Relaxed point defects in LaPd2Ga3 (P6/mmm)

Each is one defect in a periodic cell, named by the atoms that it adds and removes. Nearby atoms may have rearranged, and its site needn't be the most stable one. Unless it was free, the lattice is the bulk crystal's, which may come from another functional.

One Pd vacancy (Ga27La9Pd17), relaxed in r2SCAN:
53
Lattice="-8.1512 -4.7061 0 8.1512 -4.7061 0 0 0 12.9033" pbc="T T T"
La 0 -9.301 0
La -2.621 -4.762 0
La 2.621 -4.762 0
Pd -5.407 -3.153 0
Pd 5.407 -3.153 0
Pd 0 -3.106 0
Pd -2.717 -1.569 0
Pd 2.717 -1.569 0
Ga -1.34 -7.049 2.124
Ga 1.34 -7.049 2.124
Ga -5.403 -4.706 2.142
Ga 0 -4.727 2.124
Ga 5.403 -4.706 2.142
Ga -4.06 -2.38 2.142
Ga 4.06 -2.38 2.142
Ga -1.343 -2.326 2.142
Ga 1.343 -2.326 2.142
La 0 -9.4 4.29
Pd 0 -6.275 4.329
La -2.707 -4.712 4.29
La 2.707 -4.712 4.29
Pd -5.432 -3.138 4.286
Pd 0 -3.135 4.286
Pd 5.432 -3.138 4.286
Pd -2.717 -1.569 4.298
Pd 2.717 -1.569 4.298
Ga -1.37 -7.066 6.452
Ga 1.37 -7.066 6.452
Ga -5.429 -4.705 6.452
Ga 0 -4.693 6.452
Ga 5.429 -4.705 6.452
Ga -4.074 -2.358 6.452
Ga 4.074 -2.358 6.452
Ga -1.355 -2.349 6.452
Ga 1.355 -2.349 6.452
La 0 -9.4 8.613
Pd 0 -6.275 8.574
La -2.707 -4.712 8.613
La 2.707 -4.712 8.613
Pd -5.432 -3.138 8.617
Pd 0 -3.135 8.617
Pd 5.432 -3.138 8.617
Pd -2.717 -1.569 8.606
Pd 2.717 -1.569 8.606
Ga -1.34 -7.049 10.779
Ga 1.34 -7.049 10.779
Ga -5.403 -4.706 10.762
Ga 0 -4.727 10.779
Ga 5.403 -4.706 10.762
Ga -4.06 -2.38 10.762
Ga 4.06 -2.38 10.762
Ga -1.343 -2.326 10.762
Ga 1.343 -2.326 10.762
